Relaxed crystal structures

Sr23MgNi24O72 (Cm), relaxed in r2SCAN+U:
{"group": "Cm", "cell": {"a": 18.393, "b": 10.821, "c": 14.497, "beta": 90.23}, "sites": [["Sr", "2a", 0, 0, 0], ["Sr", "2a", 0.0005, 0, 0.6645], ["Sr", "2a", 0.0008, 0, 0.3329], ["Sr", "2a", 0.1646, 0, 0.8284], ["Sr", "2a", 0.167, 0, 0.1673], ["Sr", "2a", 0.1678, 0, 0.4991], ["Sr", "2a", 0.5003, 0, 0.0036], ["Sr", "2a", 0.5016, 0, 0.3343], ["Sr", "2a", 0.6633, 0, 0.5039], ["Sr", "2a", 0.6631, 0, 0.8265], ["Sr", "2a", 0.6667, 0, 0.1671], ["Sr", "4b", 0.2489, 0.2513, 0.9994], ["Sr", "4b", 0.2503, 0.25, 0.6667], ["Sr", "4b", 0.2515, 0.2509, 0.3351], ["Sr", "4b", 0.4139, 0.2584, 0.8381], ["Sr", "4b", 0.4161, 0.2509, 0.1683], ["Sr", "4b", 0.4189, 0.2468, 0.5026], ["Mg", "2a", 0.4761, 0, 0.7389], ["Ni", "2a", 0.3336, 0, 0.1157], ["Ni", "2a", 0.3337, 0, 0.2825], ["Ni", "2a", 0.3338, 0, 0.9491], ["Ni", "2a", 0.335, 0, 0.7835], ["Ni", "2a", 0.3355, 0, 0.4495], ["Ni", "2a", 0.3395, 0, 0.6164], ["Ni", "2a", 0.8318, 0, 0.7812], ["Ni", "2a", 0.8316, 0, 0.9482], ["Ni", "2a", 0.8331, 0, 0.1149], ["Ni", "2a", 0.8335, 0, 0.2818], ["Ni", "2a", 0.833, 0, 0.6146], ["Ni", "2a", 0.8336, 0, 0.4483], ["Ni", "4b", 0.0813, 0.252, 0.8835], ["Ni", "4b", 0.0822, 0.2506, 0.7164], ["Ni", "4b", 0.0827, 0.2504, 0.0504], ["Ni", "4b", 0.0842, 0.2492, 0.2173], ["Ni", "4b", 0.0849, 0.248, 0.384], ["Ni", "4b", 0.0849, 0.2476, 0.5508], ["O", "2a", 0.2569, 0, 0.0312], ["O", "2a", 0.257, 0, 0.367], ["O", "2a", 0.2606, 0, 0.6997], ["O", "2a", 0.4108, 0, 0.1998], ["O", "2a", 0.4134, 0, 0.5316], ["O", "2a", 0.4137, 0, 0.8662], ["O", "2a", 0.7553, 0, 0.033], ["O", "2a", 0.7553, 0, 0.6981], ["O", "2a", 0.7563, 0, 0.3659], ["O", "2a", 0.9089, 0, 0.8667], ["O", "2a", 0.9105, 0, 0.5334], ["O", "2a", 0.9106, 0, 0.1991], ["O", "4b", 0.0049, 0.2505, 0.9667], ["O", "4b", 0.0074, 0.2443, 0.6312], ["O", "4b", 0.0074, 0.2488, 0.2995], ["O", "4b", 0.0409, 0.3668, 0.7961], ["O", "4b", 0.0429, 0.1376, 0.8], ["O", "4b", 0.045, 0.1359, 0.1326], ["O", "4b", 0.0448, 0.363, 0.1336], ["O", "4b", 0.0464, 0.1341, 0.4659], ["O", "4b", 0.0468, 0.3605, 0.4655], ["O", "4b", 0.1203, 0.3652, 0.9661], ["O", "4b", 0.1207, 0.1383, 0.9641], ["O", "4b", 0.1233, 0.1352, 0.2988], ["O", "4b", 0.1229, 0.1346, 0.6358], ["O", "4b", 0.123, 0.3625, 0.2997], ["O", "4b", 0.1244, 0.3591, 0.6335], ["O", "4b", 0.1588, 0.2527, 0.8004], ["O", "4b", 0.1606, 0.2498, 0.1318], ["O", "4b", 0.1624, 0.2475, 0.4666], ["O", "4b", 0.2927, 0.3866, 0.8653], ["O", "4b", 0.2951, 0.1136, 0.1995], ["O", "4b", 0.2952, 0.1135, 0.866], ["O", "4b", 0.2948, 0.3863, 0.1989], ["O", "4b", 0.2948, 0.3862, 0.5322], ["O", "4b", 0.2987, 0.113, 0.5357], ["O", "4b", 0.371, 0.3861, 0.0318], ["O", "4b", 0.3709, 0.3861, 0.6997], ["O", "4b", 0.372, 0.1138, 0.0331], ["O", "4b", 0.3723, 0.3863, 0.3659], ["O", "4b", 0.373, 0.1135, 0.3664], ["O", "4b", 0.3807, 0.1105, 0.704]]}

Sr23Ni24VO72 (P1), relaxed in r2SCAN+U:
{"group": "P1", "cell": {"a": 14.563, "b": 10.735, "c": 10.626, "alpha": 60.96, "beta": 89.52, "gamma": 89.87}, "sites": [["V", "1a", 0.2499, 0.0689, 0.1922], ["Sr", "1a", 0.0827, 0.3291, 0.8404], ["Sr", "1a", 0.2513, 0.166, 0.659], ["Sr", "1a", 0.0872, 0.3374, 0.3212], ["Sr", "1a", 0.2498, 0.662, 0.1697], ["Sr", "1a", 0.0777, 0.8392, 0.8331], ["Sr", "1a", 0.2454, 0.667, 0.6633], ["Sr", "1a", 0.0668, 0.816, 0.3327], ["Sr", "1a", 0.5861, 0.1725, 0.1677], ["Sr", "1a", 0.4119, 0.3379, 0.8364], ["Sr", "1a", 0.5829, 0.17, 0.666], ["Sr", "1a", 0.4167, 0.3382, 0.3229], ["Sr", "1a", 0.5854, 0.6638, 0.1676], ["Sr", "1a", 0.4173, 0.8308, 0.8319], ["Sr", "1a", 0.5878, 0.6669, 0.6699], ["Sr", "1a", 0.4246, 0.8207, 0.3424], ["Sr", "1a", 0.9128, 0.1682, 0.1655], ["Sr", "1a", 0.7492, 0.334, 0.8321], ["Sr", "1a", 0.9155, 0.1666, 0.665], ["Sr", "1a", 0.7523, 0.3314, 0.3333], ["Sr", "1a", 0.9132, 0.6648, 0.1655], ["Sr", "1a", 0.7559, 0.8318, 0.8296], ["Sr", "1a", 0.9173, 0.6674, 0.6681], ["Sr", "1a", 0.7504, 0.8319, 0.3348], ["Ni", "1a", -0.0372, 0, -0.0023], ["Ni", "1a", 0.1287, 0, 0.0075], ["Ni", "1a", 0.0348, 0.0004, 0.493], ["Ni", "1a", 0.2086, 0.0108, 0.4764], ["Ni", "1a", 0.0295, 0.5072, -0.0051], ["Ni", "1a", 0.1966, 0.5075, -0.0057], ["Ni", "1a", -0.0312, 0.4956, 0.5005], ["Ni", "1a", 0.1352, 0.4927, 0.5029], ["Ni", "1a", 0.2985, -0.0051, 0.0118], ["Ni", "1a", 0.4642, 0.0009, 0.0058], ["Ni", "1a", 0.3725, 0.0042, 0.4951], ["Ni", "1a", 0.5368, -0.0012, 0.5039], ["Ni", "1a", 0.3632, 0.5077, -0.0045], ["Ni", "1a", 0.5305, 0.5031, -0.0013], ["Ni", "1a", 0.3019, 0.4943, 0.5031], ["Ni", "1a", 0.4689, 0.4962, 0.5027], ["Ni", "1a", 0.6307, 0.0017, 0.0006], ["Ni", "1a", 0.7968, 0.0006, -0.0009], ["Ni", "1a", 0.7018, -0.0005, 0.5016], ["Ni", "1a", 0.868, -0.0013, 0.5002], ["Ni", "1a", 0.6969, 0.5005, 0.0004], ["Ni", "1a", 0.8632, 0.5008, -0.0012], ["Ni", "1a", 0.6359, 0.4985, 0.5008], ["Ni", "1a", 0.8025, 0.5, 0.4992], ["O", "1a", 0.2179, 0.1448, 0.9823], ["O", "1a", 0.1122, 0.3598, 0.0659], ["O", "1a", 0.1611, 0.1, 0.2834], ["O", "1a", 0.2167, 0.4144, 0.6569], ["O", "1a", 0.2821, 0.439, 0.9115], ["O", "1a", 0.0415, 0.069, 0.0849], ["O", "1a", 0.2939, 0.1561, 0.4255], ["O", "1a", 0.0503, 0.3439, 0.5743], ["O", "1a", 0.0435, 0.0835, 0.8414], ["O", "1a", 0.2799, 0.4363, 0.1462], ["O", "1a", 0.2186, 0.4182, 0.4238], ["O", "1a", 0.1245, 0.0878, 0.5476], ["O", "1a", 0.2819, 0.6605, 0.9209], ["O", "1a", 0.0429, 0.8459, 0.0701], ["O", "1a", 0.0526, 0.5692, 0.3481], ["O", "1a", 0.2806, 0.9247, 0.6385], ["O", "1a", 0.2153, 0.934, 0.9243], ["O", "1a", 0.1136, 0.5837, 0.0731], ["O", "1a", 0.2171, 0.6438, 0.4301], ["O", "1a", 0.125, 0.8622, 0.5378], ["O", "1a", 0.1135, 0.5857, 0.8407], ["O", "1a", 0.2241, 0.9056, 0.1842], ["O", "1a", 0.2961, 0.9396, 0.3964], ["O", "1a", 0.0504, 0.5701, 0.5801], ["O", "1a", 0.5449, 0.1526, 0.934], ["O", "1a", 0.4474, 0.3544, 0.0707], ["O", "1a", 0.4587, 0.0805, 0.3498], ["O", "1a", 0.5511, 0.4221, 0.6544], ["O", "1a", 0.6154, 0.4254, 0.9216], ["O", "1a", 0.3724, 0.0652, 0.109], ["O", "1a", 0.6198, 0.1507, 0.4306], ["O", "1a", 0.3856, 0.3445, 0.5766], ["O", "1a", 0.3767, 0.084, 0.8584], ["O", "1a", 0.6137, 0.4252, 0.1533], ["O", "1a", 0.5515, 0.4218, 0.4234], ["O", "1a", 0.4513, 0.0703, 0.5854], ["O", "1a", 0.6161, 0.6534, 0.9258], ["O", "1a", 0.3815, 0.8486, 0.0716], ["O", "1a", 0.3849, 0.5722, 0.3501], ["O", "1a", 0.6191, 0.922, 0.6567], ["O", "1a", 0.5426, 0.9328, 0.92], ["O", "1a", 0.4489, 0.5811, 0.0762], ["O", "1a", 0.552, 0.6481, 0.428], ["O", "1a", 0.4533, 0.8483, 0.5721], ["O", "1a", 0.4506, 0.581, 0.8447], ["O", "1a", 0.547, 0.9212, 0.1542], ["O", "1a", 0.6191, 0.9243, 0.4234], ["O", "1a", 0.3827, 0.5716, 0.5813], ["O", "1a", 0.8787, 0.1516, 0.9273], ["O", "1a", 0.7804, 0.3483, 0.0742], ["O", "1a", 0.7841, 0.0754, 0.3472], ["O", "1a", 0.8835, 0.4237, 0.6517], ["O", "1a", 0.9485, 0.4277, 0.9187], ["O", "1a", 0.7123, 0.074, 0.0804], ["O", "1a", 0.9519, 0.1514, 0.4217], ["O", "1a", 0.7185, 0.3486, 0.574], ["O", "1a", 0.7123, 0.0794, 0.8473], ["O", "1a", 0.9475, 0.4273, 0.1497], ["O", "1a", 0.8839, 0.423, 0.4211], ["O", "1a", 0.7849, 0.0755, 0.578], ["O", "1a", 0.9439, 0.6558, 0.923], ["O", "1a", 0.7118, 0.8502, 0.0705], ["O", "1a", 0.7185, 0.5752, 0.3469], ["O", "1a", 0.9458, 0.9198, 0.6583], ["O", "1a", 0.8787, 0.9274, 0.9182], ["O", "1a", 0.7806, 0.5756, 0.0787], ["O", "1a", 0.8867, 0.6506, 0.4247], ["O", "1a", 0.7843, 0.8476, 0.5737], ["O", "1a", 0.7809, 0.5752, 0.8469], ["O", "1a", 0.8779, 0.9215, 0.1515], ["O", "1a", 0.9503, 0.9227, 0.4196], ["O", "1a", 0.7175, 0.5757, 0.5778]]}

Sr23CdNi24O72 (Cm), relaxed in r2SCAN+U:
{"group": "Cm", "cell": {"a": 18.401, "b": 10.792, "c": 14.495, "beta": 90.18}, "sites": [["Sr", "2a", 0, 0, 0], ["Sr", "2a", 0.0005, 0, 0.3344], ["Sr", "2a", 0.001, 0, 0.6699], ["Sr", "2a", 0.1662, 0, 0.1678], ["Sr", "2a", 0.1667, 0, 0.5018], ["Sr", "2a", 0.1666, 0, 0.8349], ["Sr", "2a", 0.5003, 0, 0.3348], ["Sr", "2a", 0.5022, 0, 0.0007], ["Sr", "2a", 0.5026, 0, 0.6719], ["Sr", "2a", 0.6655, 0, 0.1685], ["Sr", "2a", 0.6666, 0, 0.5007], ["Sr", "4b", 0.2498, 0.2513, 0.9988], ["Sr", "4b", 0.2507, 0.2496, 0.3329], ["Sr", "4b", 0.2507, 0.2495, 0.6663], ["Sr", "4b", 0.4158, 0.2494, 0.1655], ["Sr", "4b", 0.4168, 0.2492, 0.5007], ["Sr", "4b", 0.4166, 0.2496, 0.8334], ["Cd", "2a", 0.6714, 0, 0.8241], ["Ni", "2a", 0.3334, 0, 0.0526], ["Ni", "2a", 0.3335, 0, 0.2192], ["Ni", "2a", 0.3334, 0, 0.386], ["Ni", "2a", 0.334, 0, 0.5528], ["Ni", "2a", 0.3339, 0, 0.7195], ["Ni", "2a", 0.3338, 0, 0.8861], ["Ni", "2a", 0.8311, 0, 0.0505], ["Ni", "2a", 0.8307, 0, 0.8841], ["Ni", "2a", 0.832, 0, 0.7176], ["Ni", "2a", 0.8329, 0, 0.2175], ["Ni", "2a", 0.8339, 0, 0.3844], ["Ni", "2a", 0.8342, 0, 0.5512], ["Ni", "4b", 0.0829, 0.2493, 0.1161], ["Ni", "4b", 0.0829, 0.2494, 0.2828], ["Ni", "4b", 0.0837, 0.2503, 0.4497], ["Ni", "4b", 0.0843, 0.2514, 0.6165], ["Ni", "4b", 0.0839, 0.2516, 0.9493], ["Ni", "4b", 0.0848, 0.2522, 0.7831], ["O", "2a", 0.2562, 0, 0.3012], ["O", "2a", 0.2564, 0, 0.9676], ["O", "2a", 0.2568, 0, 0.6347], ["O", "2a", 0.4106, 0, 0.1349], ["O", "2a", 0.4108, 0, 0.4681], ["O", "2a", 0.411, 0, 0.8022], ["O", "2a", 0.7527, 0, 0.9634], ["O", "2a", 0.7564, 0, 0.3004], ["O", "2a", 0.7565, 0, 0.6317], ["O", "2a", 0.909, 0, 0.1317], ["O", "2a", 0.9087, 0, 0.8009], ["O", "2a", 0.9114, 0, 0.467], ["O", "4b", 0.006, 0.2501, 0.0327], ["O", "4b", 0.0062, 0.25, 0.3677], ["O", "4b", 0.0074, 0.2521, 0.7008], ["O", "4b", 0.044, 0.1354, 0.2003], ["O", "4b", 0.0442, 0.3632, 0.2002], ["O", "4b", 0.0454, 0.1372, 0.535], ["O", "4b", 0.0453, 0.1378, 0.8661], ["O", "4b", 0.0456, 0.3648, 0.5338], ["O", "4b", 0.0469, 0.3667, 0.8663], ["O", "4b", 0.1216, 0.136, 0.0332], ["O", "4b", 0.1218, 0.1359, 0.3674], ["O", "4b", 0.1218, 0.3632, 0.0352], ["O", "4b", 0.1219, 0.3635, 0.3667], ["O", "4b", 0.123, 0.1375, 0.7008], ["O", "4b", 0.1241, 0.3668, 0.7026], ["O", "4b", 0.1599, 0.249, 0.2009], ["O", "4b", 0.1611, 0.2506, 0.534], ["O", "4b", 0.1612, 0.253, 0.8676], ["O", "4b", 0.2909, 0.3877, 0.7995], ["O", "4b", 0.2935, 0.3863, 0.1335], ["O", "4b", 0.2947, 0.1139, 0.1349], ["O", "4b", 0.2951, 0.1139, 0.4686], ["O", "4b", 0.2952, 0.1141, 0.8017], ["O", "4b", 0.2957, 0.3861, 0.4669], ["O", "4b", 0.3696, 0.3863, 0.9662], ["O", "4b", 0.372, 0.114, 0.3019], ["O", "4b", 0.3723, 0.114, 0.9686], ["O", "4b", 0.372, 0.3862, 0.2998], ["O", "4b", 0.3722, 0.3862, 0.6347], ["O", "4b", 0.3727, 0.1138, 0.6356]]}

KSr23Ni24O72 (Cm), no spin, relaxed in r2SCAN+U:
{"group": "Cm", "cell": {"a": 18.502, "b": 10.817, "c": 14.485, "beta": 89.9}, "sites": [["Sr", "2a", -0.0012, 0, 0.0042], ["Sr", "2a", -0.0013, 0, 0.3366], ["Sr", "2a", -0.0017, 0, 0.6679], ["Sr", "2a", 0.1651, 0, 0.1686], ["Sr", "2a", 0.1642, 0, 0.503], ["Sr", "2a", 0.1639, 0, 0.836], ["Sr", "2a", 0.4989, 0, 0.3356], ["Sr", "2a", 0.5, 0, 0], ["Sr", "2a", 0.5007, 0, 0.6722], ["Sr", "2a", 0.6653, 0, 0.1677], ["Sr", "2a", 0.664, 0, 0.5037], ["Sr", "4b", 0.2486, 0.2529, 0.998], ["Sr", "4b", 0.2485, 0.2504, 0.3342], ["Sr", "4b", 0.2465, 0.2532, 0.6713], ["Sr", "4b", 0.4146, 0.2502, 0.1675], ["Sr", "4b", 0.4142, 0.2499, 0.5011], ["Sr", "4b", 0.4144, 0.2507, 0.834], ["K", "2a", 0.6636, 0, 0.8395], ["Ni", "2a", 0.3316, 0, 0.0525], ["Ni", "2a", 0.3318, 0, 0.2191], ["Ni", "2a", 0.3314, 0, 0.3859], ["Ni", "2a", 0.3313, 0, 0.5528], ["Ni", "2a", 0.3312, 0, 0.7194], ["Ni", "2a", 0.3315, 0, 0.8861], ["Ni", "2a", 0.8334, 0, 0.0553], ["Ni", "2a", 0.8334, 0, 0.8885], ["Ni", "2a", 0.8326, 0, 0.7216], ["Ni", "2a", 0.8321, 0, 0.2215], ["Ni", "2a", 0.831, 0, 0.3879], ["Ni", "2a", 0.8311, 0, 0.5546], ["Ni", "4b", 0.0819, 0.2497, 0.1164], ["Ni", "4b", 0.0818, 0.2503, 0.283], ["Ni", "4b", 0.0814, 0.2498, 0.4494], ["Ni", "4b", 0.0804, 0.2484, 0.6157], ["Ni", "4b", 0.0808, 0.2477, 0.9494], ["Ni", "4b", 0.0806, 0.2481, 0.7826], ["O", "2a", 0.2548, 0, 0.3014], ["O", "2a", 0.2548, 0, 0.9684], ["O", "2a", 0.2545, 0, 0.6353], ["O", "2a", 0.4086, 0, 0.1344], ["O", "2a", 0.4081, 0, 0.4681], ["O", "2a", 0.4081, 0, 0.8014], ["O", "2a", 0.7579, 0, 0.9727], ["O", "2a", 0.7545, 0, 0.3028], ["O", "2a", 0.7549, 0, 0.6374], ["O", "2a", 0.9101, 0, 0.1388], ["O", "2a", 0.91, 0, 0.8025], ["O", "2a", 0.9078, 0, 0.4696], ["O", "4b", 0.0047, 0.2493, 0.0351], ["O", "4b", 0.0047, 0.2504, 0.3672], ["O", "4b", 0.0036, 0.2484, 0.7003], ["O", "4b", 0.0435, 0.1363, 0.201], ["O", "4b", 0.0435, 0.3639, 0.2004], ["O", "4b", 0.0422, 0.1349, 0.5319], ["O", "4b", 0.0421, 0.1339, 0.8675], ["O", "4b", 0.0424, 0.3631, 0.5338], ["O", "4b", 0.0402, 0.3584, 0.8672], ["O", "4b", 0.1201, 0.1356, 0.0341], ["O", "4b", 0.1202, 0.1365, 0.367], ["O", "4b", 0.1199, 0.3623, 0.0333], ["O", "4b", 0.1201, 0.3641, 0.3674], ["O", "4b", 0.119, 0.1346, 0.6997], ["O", "4b", 0.1183, 0.3605, 0.6985], ["O", "4b", 0.1588, 0.2503, 0.2007], ["O", "4b", 0.1578, 0.2493, 0.5343], ["O", "4b", 0.157, 0.2433, 0.8668], ["O", "4b", 0.2969, 0.3851, 0.8046], ["O", "4b", 0.2942, 0.3861, 0.1371], ["O", "4b", 0.2933, 0.1138, 0.1349], ["O", "4b", 0.2929, 0.1135, 0.4684], ["O", "4b", 0.2928, 0.1137, 0.8022], ["O", "4b", 0.2924, 0.3863, 0.4704], ["O", "4b", 0.3719, 0.3861, 0.9711], ["O", "4b", 0.3701, 0.1137, 0.3017], ["O", "4b", 0.37, 0.1137, 0.9682], ["O", "4b", 0.3699, 0.3861, 0.3042], ["O", "4b", 0.3699, 0.3862, 0.6364], ["O", "4b", 0.3696, 0.1135, 0.6354]]}

Sr23MgNi24O72 (P1), no spin, relaxed in r2SCAN+U:
{"group": "P1", "cell": {"a": 14.496, "b": 10.703, "c": 10.631, "alpha": 60.92, "beta": 89.54, "gamma": 89.77}, "sites": [["Mg", "1a", 0.2444, 0.0873, 0.2034], ["Sr", "1a", 0.0849, 0.3325, 0.8372], ["Sr", "1a", 0.2487, 0.166, 0.6674], ["Sr", "1a", 0.092, 0.3305, 0.3243], ["Sr", "1a", 0.2486, 0.6651, 0.1682], ["Sr", "1a", 0.0853, 0.8312, 0.8317], ["Sr", "1a", 0.2502, 0.666, 0.6668], ["Sr", "1a", 0.0753, 0.8222, 0.3342], ["Sr", "1a", 0.5843, 0.171, 0.1673], ["Sr", "1a", 0.4111, 0.3318, 0.8393], ["Sr", "1a", 0.5801, 0.1691, 0.6676], ["Sr", "1a", 0.4139, 0.3339, 0.3279], ["Sr", "1a", 0.5816, 0.6655, 0.1686], ["Sr", "1a", 0.4152, 0.8331, 0.8341], ["Sr", "1a", 0.5845, 0.666, 0.6693], ["Sr", "1a", 0.4198, 0.827, 0.3386], ["Sr", "1a", 0.9158, 0.1698, 0.1635], ["Sr", "1a", 0.7482, 0.3334, 0.832], ["Sr", "1a", 0.9177, 0.1681, 0.664], ["Sr", "1a", 0.7504, 0.3335, 0.3325], ["Sr", "1a", 0.9161, 0.6634, 0.1661], ["Sr", "1a", 0.7504, 0.8318, 0.8333], ["Sr", "1a", 0.9173, 0.6648, 0.6677], ["Sr", "1a", 0.7491, 0.8314, 0.3333], ["Ni", "1a", -0.0353, -0.0011, -0.0018], ["Ni", "1a", 0.1309, -0.0005, 0.0024], ["Ni", "1a", 0.035, 0.001, 0.4918], ["Ni", "1a", 0.2013, 0.0007, 0.494], ["Ni", "1a", 0.0303, 0.5015, -0.0023], ["Ni", "1a", 0.197, 0.5009, -0.0016], ["Ni", "1a", -0.031, 0.4969, 0.4995], ["Ni", "1a", 0.1356, 0.4963, 0.5008], ["Ni", "1a", 0.2971, -0.0005, 0.0058], ["Ni", "1a", 0.4635, 0.0014, 0.007], ["Ni", "1a", 0.3674, 0.0017, 0.4968], ["Ni", "1a", 0.5338, -0.0005, 0.502], ["Ni", "1a", 0.3632, 0.5036, -0.0013], ["Ni", "1a", 0.5303, 0.5025, -0.0004], ["Ni", "1a", 0.3023, 0.4973, 0.5014], ["Ni", "1a", 0.4688, 0.4973, 0.5023], ["Ni", "1a", 0.6309, 0.0011, 0.0016], ["Ni", "1a", 0.7981, 0.0001, -0.0018], ["Ni", "1a", 0.7005, -0.0001, 0.5016], ["Ni", "1a", 0.8676, 0.0006, 0.4971], ["Ni", "1a", 0.697, 0.5011, 0], ["Ni", "1a", 0.8636, 0.5006, -0.0014], ["Ni", "1a", 0.6354, 0.4986, 0.5008], ["Ni", "1a", 0.8022, 0.4995, 0.4994], ["O", "1a", 0.2135, 0.1501, 0.9358], ["O", "1a", 0.114, 0.3504, 0.0715], ["O", "1a", 0.1255, 0.0755, 0.3346], ["O", "1a", 0.2173, 0.4212, 0.654], ["O", "1a", 0.2823, 0.4313, 0.9168], ["O", "1a", 0.0449, 0.0744, 0.0781], ["O", "1a", 0.2845, 0.1522, 0.421], ["O", "1a", 0.0515, 0.345, 0.5749], ["O", "1a", 0.0504, 0.0743, 0.8475], ["O", "1a", 0.2799, 0.4305, 0.1504], ["O", "1a", 0.2192, 0.4198, 0.4236], ["O", "1a", 0.1185, 0.0777, 0.5694], ["O", "1a", 0.2805, 0.6557, 0.9236], ["O", "1a", 0.0472, 0.8468, 0.0736], ["O", "1a", 0.0526, 0.571, 0.347], ["O", "1a", 0.2829, 0.9244, 0.6485], ["O", "1a", 0.2152, 0.9239, 0.9249], ["O", "1a", 0.1137, 0.5779, 0.0761], ["O", "1a", 0.2177, 0.6489, 0.426], ["O", "1a", 0.1184, 0.8489, 0.5674], ["O", "1a", 0.1148, 0.5772, 0.8445], ["O", "1a", 0.2113, 0.925, 0.1594], ["O", "1a", 0.2866, 0.9302, 0.4101], ["O", "1a", 0.0503, 0.5735, 0.5775], ["O", "1a", 0.5461, 0.153, 0.9307], ["O", "1a", 0.4483, 0.3519, 0.0735], ["O", "1a", 0.4538, 0.0761, 0.3483], ["O", "1a", 0.5509, 0.4229, 0.6547], ["O", "1a", 0.6153, 0.4251, 0.9222], ["O", "1a", 0.3722, 0.0754, 0.091], ["O", "1a", 0.618, 0.1513, 0.4279], ["O", "1a", 0.3848, 0.3454, 0.577], ["O", "1a", 0.3797, 0.0773, 0.8547], ["O", "1a", 0.6141, 0.4261, 0.1532], ["O", "1a", 0.5512, 0.4211, 0.424], ["O", "1a", 0.4488, 0.0753, 0.579], ["O", "1a", 0.6152, 0.654, 0.9254], ["O", "1a", 0.3803, 0.8487, 0.0799], ["O", "1a", 0.3854, 0.5729, 0.3489], ["O", "1a", 0.6173, 0.9246, 0.6551], ["O", "1a", 0.5441, 0.9269, 0.9257], ["O", "1a", 0.4477, 0.5796, 0.0774], ["O", "1a", 0.5513, 0.6498, 0.4269], ["O", "1a", 0.4507, 0.8483, 0.5745], ["O", "1a", 0.449, 0.5786, 0.8465], ["O", "1a", 0.5476, 0.9255, 0.1562], ["O", "1a", 0.6185, 0.923, 0.4248], ["O", "1a", 0.3834, 0.5744, 0.5795], ["O", "1a", 0.881, 0.1512, 0.9231], ["O", "1a", 0.7808, 0.3485, 0.0744], ["O", "1a", 0.7841, 0.0749, 0.3473], ["O", "1a", 0.884, 0.4238, 0.6518], ["O", "1a", 0.9484, 0.4242, 0.9202], ["O", "1a", 0.7144, 0.0765, 0.0778], ["O", "1a", 0.9526, 0.1526, 0.4186], ["O", "1a", 0.7181, 0.3476, 0.5751], ["O", "1a", 0.7129, 0.0761, 0.8473], ["O", "1a", 0.9475, 0.4253, 0.1509], ["O", "1a", 0.8842, 0.4216, 0.422], ["O", "1a", 0.7859, 0.0769, 0.5769], ["O", "1a", 0.9467, 0.654, 0.9222], ["O", "1a", 0.7131, 0.849, 0.0739], ["O", "1a", 0.7181, 0.5747, 0.347], ["O", "1a", 0.9545, 0.9273, 0.6457], ["O", "1a", 0.881, 0.9238, 0.9191], ["O", "1a", 0.7814, 0.5772, 0.0774], ["O", "1a", 0.8858, 0.6509, 0.4237], ["O", "1a", 0.7854, 0.8484, 0.5749], ["O", "1a", 0.7812, 0.5757, 0.8463], ["O", "1a", 0.8803, 0.9236, 0.1502], ["O", "1a", 0.9511, 0.9239, 0.4177], ["O", "1a", 0.7173, 0.5764, 0.5775]]}
